Relaxed crystal structures

NaCu3Te2 (C2/m), relaxed in r2SCAN:
{"group": "C2/m", "cell": {"a": 16.195, "b": 4.199, "c": 8.485, "beta": 115.96}, "sites": [["Na", "4i", 0.3733, 0, 0.9405], ["Cu", "4i", 0.0876, 0, 0.5936], ["Cu", "4i", 0.5943, 0, 0.4065], ["Cu", "4i", 0.7977, 0, 0.5249], ["Te", "4i", 0.9894, 0, 0.7647], ["Te", "4i", 0.7127, 0, 0.7232]]}

NaAu3S2 (R-3m), relaxed in r2SCAN:
{"group": "R-3m", "cell": {"a": 6.778, "c": 11.889}, "sites": [["Na", "3a", 0, 0, 0], ["Au", "9e", 0.5, 0, 0], ["S", "6c", 0, 0, 0.2315]]}

NaAu3Te2 (R-3m), relaxed in r2SCAN:
{"group": "R-3m", "cell": {"a": 6.581, "c": 15.448}, "sites": [["Na", "3a", 0, 0, 0], ["Au", "9e", 0.5, 0, 0], ["Te", "6c", 0, 0, 0.2183]]}

KCu3Te2 (P-1), relaxed in r2SCAN:
{"group": "P-1", "cell": {"a": 4.347, "b": 7.457, "c": 8.933, "alpha": 103.96, "beta": 92.8, "gamma": 90.91}, "sites": [["K", "2i", 0.2459, 0.2574, 0.0084], ["Cu", "2i", 0.1888, 0.134, 0.5728], ["Cu", "2i", 0.1987, 0.8154, 0.6414], ["Cu", "2i", 0.3059, 0.3732, 0.4073], ["Te", "2i", 0.215, 0.4923, 0.7094], ["Te", "2i", 0.295, 0.9818, 0.2805]]}

KCu3S2 (C2/m), relaxed in r2SCAN:
{"group": "C2/m", "cell": {"a": 14.392, "b": 3.863, "c": 9.541, "beta": 125.16}, "sites": [["K", "4i", 0.1051, 1, 0.4501], ["Cu", "4i", 0.1968, 1, 0.1715], ["Cu", "4i", 0.1985, 1, 0.8936], ["Cu", "4i", 0.4195, 1, 0.059], ["S", "4i", 0.3727, 1, 0.7891], ["S", "4i", 0.3844, 1, 0.259]]}
